Relaxed structures from a DFT study of HiPr-amd adsorbed on Ni-terminated δ-Ni2Si(100) (axes b < a < c)

They can include metastable forms and reference structures, such as a clean host or a free molecule. Learned potentials proposed many of the starting structures, and made any amorphous part.

A slab (C8H18N2Ni72Si36), relaxed in rev-vdW-DF2 with the first 48 atoms held:
136
Lattice="13.1821 0 0 -5.6624 11.904 0 0 0 25" pbc="T T F"
Ni -0.02 1.707 6
Ni 10.021 3.691 6
Ni 6.881 5.675 6
Ni 3.74 7.659 6
Ni 0.599 9.643 6
Ni -2.542 11.627 6
Ni 4.464 1.849 6.646
Ni 1.323 3.833 6.646
Ni -1.818 5.817 6.646
Ni 8.223 7.801 6.646
Ni 5.083 9.785 6.646
Ni 1.942 11.769 6.646
Si 8.826 1.8 6.872
Si 5.686 3.784 6.872
Si 2.545 5.768 6.872
Si -0.596 7.752 6.872
Si -3.737 9.736 6.872
Si 6.305 11.72 6.872
Si 2.235 1.8 7.232
Si -0.905 3.784 7.232
Si 9.136 5.768 7.232
Si 5.995 7.752 7.232
Si 2.854 9.736 7.232
Si -0.286 11.72 7.232
Ni 11.055 1.849 7.459
Ni 7.914 3.833 7.459
Ni 4.773 5.817 7.459
Ni 1.632 7.801 7.459
Ni -1.508 9.785 7.459
Ni -4.649 11.769 7.459
Ni 6.571 1.707 8.104
Ni 3.43 3.691 8.104
Ni 0.289 5.675 8.104
Ni -2.851 7.659 8.104
Ni 7.19 9.643 8.104
Ni 4.049 11.627 8.104
Ni 3.47 0.277 8.508
Ni 0.33 2.261 8.508
Ni 10.371 4.245 8.508
Ni 7.23 6.229 8.508
Ni 4.09 8.213 8.508
Ni 0.949 10.197 8.508
Ni 12.169 0.135 9.154
Ni 9.028 2.119 9.154
Ni 5.887 4.103 9.154
Ni 2.747 6.087 9.154
Ni -0.394 8.071 9.154
Ni -3.535 10.055 9.154
Si 7.823 0.183 9.347
Si 4.657 2.168 9.277
Si 1.516 4.154 9.341
Si -1.618 6.139 9.362
Si 8.43 8.123 9.361
Si 5.287 10.109 9.359
Si 1.187 0.144 9.793
Si 11.226 2.129 9.795
Si 8.094 4.105 9.79
Si 4.948 6.099 9.78
Si 1.811 8.082 9.778
Si -1.333 10.06 9.793
Ni 5.569 0.11 9.857
Ni 2.407 2.088 9.907
Ni -0.726 4.072 9.928
Ni 9.317 6.057 9.929
Ni 6.181 8.044 9.921
Ni 3.039 10.025 9.928
Ni 10.037 0.235 10.538
Ni 0.609 6.19 10.532
Ni -2.525 8.171 10.539
Ni 7.519 10.162 10.541
Ni 6.903 2.193 10.575
Ni 3.73 4.191 10.588
Ni 10.05 3.75 11.038
Ni 6.919 5.724 11.037
Ni 3.772 7.72 11.031
Ni 0.634 9.687 11.033
Ni -0.007 1.748 11.055
Ni -2.511 11.669 11.054
Ni 4.43 1.826 11.479
Ni 1.325 3.784 11.578
Ni -1.83 5.788 11.595
Ni 8.217 7.786 11.593
Ni 5.07 9.771 11.588
Ni 1.929 11.761 11.583
Si 5.649 3.725 12.064
Si -0.292 11.674 12.115
Si 2.234 1.796 12.245
Ni 10.996 1.824 12.218
Ni 7.901 3.8 12.229
Si 2.495 5.675 12.171
Ni 4.762 5.811 12.195
Ni 1.614 7.767 12.202
Si 5.999 7.755 12.24
Ni -1.528 9.738 12.224
Ni -4.662 11.74 12.223
Si -0.909 3.751 12.256
Si 9.125 5.751 12.261
Si -0.644 7.66 12.336
Si -3.786 9.655 12.338
Si 2.838 9.722 12.256
Si 6.255 11.659 12.312
Si 8.729 1.708 12.386
Ni 0.283 5.615 12.89
Ni -2.878 7.611 12.917
Ni 7.162 9.614 12.916
Ni 4.018 11.581 12.91
Ni 6.443 1.684 12.966
Ni 3.471 3.655 13.045
H 4.359 1.538 14.078
H 4.115 6.481 14.461
N 5.217 1.623 14.655
H -0.571 11.484 14.705
N 4.132 3.668 14.929
H 1.865 5.286 14.938
H 7.458 0.23 15.279
C 5.07 2.858 15.338
H 5.584 5.991 15.336
C 4.494 6.113 15.429
C 5.298 0.348 15.474
C 3.801 4.813 15.827
C 2.283 4.965 15.908
C 6.68 0.045 16.036
H 3.197 0.472 16.039
H 7.047 2.747 16.099
H 1.804 4.015 16.187
H 4.292 6.89 16.183
H 1.06 10.882 16.303
C 6.077 3.156 16.41
C 4.175 0.279 16.506
H 6.196 4.233 16.558
H 2.029 5.726 16.66
H 4.141 4.538 16.84
H 6.912 0.622 16.941
H -1.517 11.175 16.944
H 4.318 0.997 17.328
H 5.811 2.7 17.377

A slab (C8H18N2Ni72Si36), relaxed in rev-vdW-DF2 with the first 48 atoms held:
136
Lattice="13.1821 0 0 -5.6624 11.904 0 0 0 25" pbc="T T F"
Ni -0.02 1.707 6
Ni 10.021 3.691 6
Ni 6.881 5.675 6
Ni 3.74 7.659 6
Ni 0.599 9.643 6
Ni -2.542 11.627 6
Ni 4.464 1.849 6.646
Ni 1.323 3.833 6.646
Ni -1.818 5.817 6.646
Ni 8.223 7.801 6.646
Ni 5.083 9.785 6.646
Ni 1.942 11.769 6.646
Si 8.826 1.8 6.872
Si 5.686 3.784 6.872
Si 2.545 5.768 6.872
Si -0.596 7.752 6.872
Si -3.737 9.736 6.872
Si 6.305 11.72 6.872
Si 2.235 1.8 7.232
Si -0.905 3.784 7.232
Si 9.136 5.768 7.232
Si 5.995 7.752 7.232
Si 2.854 9.736 7.232
Si -0.286 11.72 7.232
Ni 11.055 1.849 7.459
Ni 7.914 3.833 7.459
Ni 4.773 5.817 7.459
Ni 1.632 7.801 7.459
Ni -1.508 9.785 7.459
Ni -4.649 11.769 7.459
Ni 6.571 1.707 8.104
Ni 3.43 3.691 8.104
Ni 0.289 5.675 8.104
Ni -2.851 7.659 8.104
Ni 7.19 9.643 8.104
Ni 4.049 11.627 8.104
Ni 3.47 0.277 8.508
Ni 0.33 2.261 8.508
Ni 10.371 4.245 8.508
Ni 7.23 6.229 8.508
Ni 4.09 8.213 8.508
Ni 0.949 10.197 8.508
Ni 12.169 0.135 9.154
Ni 9.028 2.119 9.154
Ni 5.887 4.103 9.154
Ni 2.747 6.087 9.154
Ni -0.394 8.071 9.154
Ni -3.535 10.055 9.154
Si 1.532 4.148 9.334
Si -1.621 6.128 9.264
Si 7.809 0.188 9.364
Si 4.671 2.17 9.36
Si 8.417 8.129 9.352
Si 5.287 10.107 9.363
Si 1.191 0.14 9.792
Si 11.232 2.124 9.793
Si 8.085 4.11 9.793
Si 4.949 6.093 9.788
Si 1.818 8.081 9.773
Si -1.338 10.071 9.778
Ni 5.562 0.106 9.93
Ni 2.42 2.09 9.913
Ni -0.718 4.064 9.884
Ni 9.313 6.06 9.885
Ni 6.179 8.04 9.929
Ni 3.039 10.028 9.931
Ni 10.04 0.239 10.542
Ni 6.894 2.224 10.542
Ni 3.751 4.199 10.55
Ni 7.513 10.154 10.538
Ni 0.624 6.154 10.59
Ni -2.567 8.173 10.566
Ni 6.903 5.726 11.042
Ni 3.789 7.713 11.031
Ni 0.635 9.705 11.03
Ni -2.503 11.688 11.032
Ni 0.019 1.746 11.052
Ni 10.041 3.727 11.056
Ni -1.83 5.77 11.46
Ni 4.446 1.833 11.594
Ni 1.278 3.83 11.571
Ni 8.236 7.768 11.594
Ni 5.077 9.763 11.595
Ni 1.936 11.758 11.596
Si -0.622 7.708 11.962
Si 2.21 1.781 12.225
Ni 11.041 1.814 12.221
Si -0.921 3.775 12.203
Ni 7.88 3.799 12.223
Si 2.475 5.694 12.225
Si 9.121 5.738 12.181
Ni 4.743 5.788 12.218
Ni 1.641 7.791 12.182
Ni -1.528 9.771 12.197
Ni -4.65 11.708 12.216
Si 8.78 1.725 12.331
Si 5.622 3.705 12.343
Si 5.999 7.727 12.256
Si -3.773 9.608 12.342
Si 2.855 9.736 12.262
Si 6.27 11.638 12.321
Si -0.292 11.71 12.261
Ni 6.543 1.666 12.917
Ni 3.374 3.657 12.91
Ni 7.173 9.588 12.908
Ni 4.035 11.589 12.918
Ni 0.187 5.711 13.039
Ni -2.768 7.532 12.96
H 2.177 3.844 14.529
H -2.197 5.691 14.473
H -0.387 8.854 14.638
N -2.016 6.686 14.669
C -0.535 6.71 14.806
N 0.018 5.51 15.006
H 1.13 8.047 15.101
H 8.523 6.281 15.221
C 0.04 8.033 15.233
H -3.89 8.692 15.331
H 2.014 6.141 15.472
C 1.87 3.996 15.59
H 1.133 3.21 15.814
C 1.267 5.38 15.782
H 9.506 4.997 15.983
C 9.221 6.059 16.044
C -2.742 6.973 15.973
H -2.299 9.126 15.992
C -3.145 8.436 16.102
H 2.754 3.864 16.229
H -0.184 8.231 16.295
H -2.047 6.7 16.789
H 8.689 6.216 16.992
H -3.6 8.604 17.089
C 0.931 5.575 17.268
H 0.513 6.569 17.474
H 0.201 4.817 17.587
H 1.841 5.46 17.875

A slab (C8H18N2Ni72Si36), relaxed in rev-vdW-DF2 with the first 48 atoms held:
136
Lattice="13.1821 0 0 -5.6624 11.904 0 0 0 25" pbc="T T F"
Ni -0.02 1.707 6
Ni 10.021 3.691 6
Ni 6.881 5.675 6
Ni 3.74 7.659 6
Ni 0.599 9.643 6
Ni -2.542 11.627 6
Ni 4.464 1.849 6.646
Ni 1.323 3.833 6.646
Ni -1.818 5.817 6.646
Ni 8.223 7.801 6.646
Ni 5.083 9.785 6.646
Ni 1.942 11.769 6.646
Si 8.826 1.8 6.872
Si 5.686 3.784 6.872
Si 2.545 5.768 6.872
Si -0.596 7.752 6.872
Si -3.737 9.736 6.872
Si 6.305 11.72 6.872
Si 2.235 1.8 7.232
Si -0.905 3.784 7.232
Si 9.136 5.768 7.232
Si 5.995 7.752 7.232
Si 2.854 9.736 7.232
Si -0.286 11.72 7.232
Ni 11.055 1.849 7.459
Ni 7.914 3.833 7.459
Ni 4.773 5.817 7.459
Ni 1.632 7.801 7.459
Ni -1.508 9.785 7.459
Ni -4.649 11.769 7.459
Ni 6.571 1.707 8.104
Ni 3.43 3.691 8.104
Ni 0.289 5.675 8.104
Ni -2.851 7.659 8.104
Ni 7.19 9.643 8.104
Ni 4.049 11.627 8.104
Ni 3.47 0.277 8.508
Ni 0.33 2.261 8.508
Ni 10.371 4.245 8.508
Ni 7.23 6.229 8.508
Ni 4.09 8.213 8.508
Ni 0.949 10.197 8.508
Ni 12.169 0.135 9.154
Ni 9.028 2.119 9.154
Ni 5.887 4.103 9.154
Ni 2.747 6.087 9.154
Ni -0.394 8.071 9.154
Ni -3.535 10.055 9.154
Si 7.799 0.197 9.348
Si 8.431 8.113 9.344
Si 5.285 10.096 9.278
Si 4.669 2.173 9.357
Si 1.525 4.157 9.361
Si -1.614 6.137 9.364
Si 1.196 0.146 9.776
Si 11.222 2.129 9.788
Si 8.094 4.108 9.795
Si 4.951 6.093 9.792
Si 1.805 8.079 9.792
Si -1.33 10.066 9.782
Ni 5.559 0.107 9.927
Ni 2.42 2.094 9.921
Ni -0.723 4.072 9.93
Ni 9.319 6.054 9.93
Ni 6.181 8.03 9.906
Ni 3.036 10.034 9.867
Ni 6.895 2.221 10.537
Ni 3.756 4.21 10.54
Ni 0.61 6.188 10.538
Ni -2.523 8.172 10.532
Ni 10.005 0.232 10.582
Ni 7.517 10.124 10.575
Ni 0.008 1.768 11.031
Ni 10.062 3.742 11.039
Ni 0.628 9.701 11.037
Ni -2.498 11.681 11.034
Ni 6.913 5.706 11.053
Ni 3.763 7.703 11.052
Ni 5.072 9.743 11.481
Ni 4.458 1.833 11.587
Ni 1.313 3.82 11.593
Ni -1.839 5.795 11.596
Ni 8.18 7.784 11.581
Ni 1.949 11.752 11.586
Si 6.267 11.662 12.037
Si 2.832 9.714 12.143
Si 2.238 1.802 12.242
Ni 11.035 1.826 12.228
Ni 7.917 3.771 12.217
Ni 4.752 5.79 12.219
Si 5.984 7.744 12.243
Ni 1.595 7.766 12.213
Si -3.795 9.653 12.192
Ni -1.529 9.755 12.212
Ni -4.652 11.757 12.178
Si 5.651 3.713 12.313
Si -0.914 3.769 12.262
Si 2.494 5.692 12.331
Si 9.108 5.753 12.259
Si -0.661 7.669 12.337
Si -0.289 11.702 12.254
Si 8.79 1.674 12.382
Ni 6.545 1.663 12.906
Ni 3.415 3.654 12.914
Ni 0.259 5.633 12.915
Ni -2.903 7.627 12.893
Ni 7.125 9.657 13.009
Ni 4.099 11.506 12.988
H 4.851 9.651 14.259
H 1.252 0.452 14.674
H 2.688 8.59 14.742
N 4.663 10.529 14.772
H 1.86 11.043 14.837
H -4.211 9.818 14.914
N 6.982 10.312 14.864
C 5.924 10.924 15.308
C -4.876 10.417 15.554
C -4.26 11.816 15.624
H 11.982 1.062 15.714
C 3.181 8.779 15.711
H 8.407 0.342 15.794
H 4.04 8.096 15.8
C 3.609 10.238 15.84
C 2.428 11.194 15.767
H -3.174 11.716 15.769
C 11.558 0.193 16.244
H 1.007 0.526 16.444
H 10.534 0.453 16.531
H 2.458 8.532 16.501
H 1.754 11.01 16.618
H 7.867 8.678 16.779
H 4.111 10.359 16.813
C 8.252 9.7 16.904
H 12.152 0.028 17.15
H -3.915 9.636 17.322
H 7.62 10.223 17.637

A slab (C8H18N2Ni72Si36), relaxed in rev-vdW-DF2 with the first 48 atoms held:
136
Lattice="13.1821 0 0 -5.6624 11.904 0 0 0 25" pbc="T T F"
Ni -0.02 1.707 6
Ni 10.021 3.691 6
Ni 6.881 5.675 6
Ni 3.74 7.659 6
Ni 0.599 9.643 6
Ni -2.542 11.627 6
Ni 4.464 1.849 6.646
Ni 1.323 3.833 6.646
Ni -1.818 5.817 6.646
Ni 8.223 7.801 6.646
Ni 5.083 9.785 6.646
Ni 1.942 11.769 6.646
Si 8.826 1.8 6.872
Si 5.686 3.784 6.872
Si 2.545 5.768 6.872
Si -0.596 7.752 6.872
Si -3.737 9.736 6.872
Si 6.305 11.72 6.872
Si 2.235 1.8 7.232
Si -0.905 3.784 7.232
Si 9.136 5.768 7.232
Si 5.995 7.752 7.232
Si 2.854 9.736 7.232
Si -0.286 11.72 7.232
Ni 11.055 1.849 7.459
Ni 7.914 3.833 7.459
Ni 4.773 5.817 7.459
Ni 1.632 7.801 7.459
Ni -1.508 9.785 7.459
Ni -4.649 11.769 7.459
Ni 6.571 1.707 8.104
Ni 3.43 3.691 8.104
Ni 0.289 5.675 8.104
Ni -2.851 7.659 8.104
Ni 7.19 9.643 8.104
Ni 4.049 11.627 8.104
Ni 3.47 0.277 8.508
Ni 0.33 2.261 8.508
Ni 10.371 4.245 8.508
Ni 7.23 6.229 8.508
Ni 4.09 8.213 8.508
Ni 0.949 10.197 8.508
Ni 12.169 0.135 9.154
Ni 9.028 2.119 9.154
Ni 5.887 4.103 9.154
Ni 2.747 6.087 9.154
Ni -0.394 8.071 9.154
Ni -3.535 10.055 9.154
Si -1.616 6.129 9.304
Si 8.425 8.124 9.34
Si 5.281 10.11 9.338
Si 7.806 0.189 9.36
Si 4.667 2.17 9.361
Si 1.531 4.15 9.357
Si 1.19 0.14 9.791
Si 11.233 2.128 9.79
Si 8.088 4.111 9.79
Si 4.948 6.093 9.79
Si 1.818 8.085 9.777
Si -1.339 10.062 9.788
Ni 5.559 0.104 9.929
Ni 2.418 2.087 9.927
Ni -0.717 4.066 9.915
Ni 9.317 6.058 9.905
Ni 6.178 8.044 9.895
Ni 3.035 10.03 9.926
Ni 10.035 0.243 10.534
Ni 6.896 2.225 10.542
Ni 3.753 4.202 10.538
Ni 0.63 6.18 10.525
Ni -2.558 8.162 10.596
Ni 7.507 10.147 10.551
Ni 10.048 3.736 11.044
Ni 6.908 5.725 11.044
Ni 3.779 7.712 11.036
Ni 0.628 9.692 11.037
Ni -2.504 11.683 11.034
Ni 0.011 1.743 11.05
Ni -1.842 5.787 11.518
Ni 4.449 1.827 11.591
Ni 1.302 3.808 11.592
Ni 8.221 7.764 11.575
Ni 5.064 9.77 11.564
Ni 1.927 11.749 11.591
Si -0.635 7.696 12.067
Ni 11.029 1.819 12.214
Si -0.928 3.77 12.247
Ni 7.893 3.805 12.219
Si 9.144 5.748 12.227
Ni 4.742 5.782 12.211
Si 5.98 7.733 12.193
Ni 1.629 7.767 12.197
Ni -1.531 9.772 12.216
Ni -4.652 11.713 12.213
Si 8.772 1.721 12.322
Si 2.219 1.777 12.255
Si 5.633 3.705 12.322
Si 2.486 5.676 12.335
Si -3.784 9.615 12.31
Si 2.846 9.721 12.257
Si 6.263 11.648 12.273
Si -0.293 11.708 12.262
Ni 6.542 1.667 12.916
Ni 3.399 3.641 12.911
Ni 0.233 5.659 12.869
Ni 7.154 9.593 12.908
Ni 4.028 11.583 12.899
Ni -2.822 7.579 13.034
H 8.255 7.5 14.406
H -0.706 6.643 14.452
H 6.465 9.488 14.751
H 5.783 6.97 14.889
N -2.551 7.373 14.971
H -0.405 9.002 15.072
C -1.179 7.005 15.402
N 8.384 7.602 15.423
C -3.515 7.565 15.848
C -0.328 8.202 15.825
C 6.802 9.443 15.82
H -1.751 4.982 15.942
H 0.729 7.899 15.886
C 6.068 7.012 15.953
H 7.632 10.149 15.956
C 7.203 8.011 16.182
H -0.07 5.41 16.331
C -1.105 5.786 16.328
H 6.368 6 16.26
H 5.936 9.785 16.408
H 5.176 7.308 16.525
H -0.621 8.62 16.799
H 7.467 7.985 17.248
C -3.302 7.771 17.327
H -1.386 5.99 17.369
H -2.246 7.807 17.585
H -3.751 8.729 17.63
H 9.4 6.974 17.914
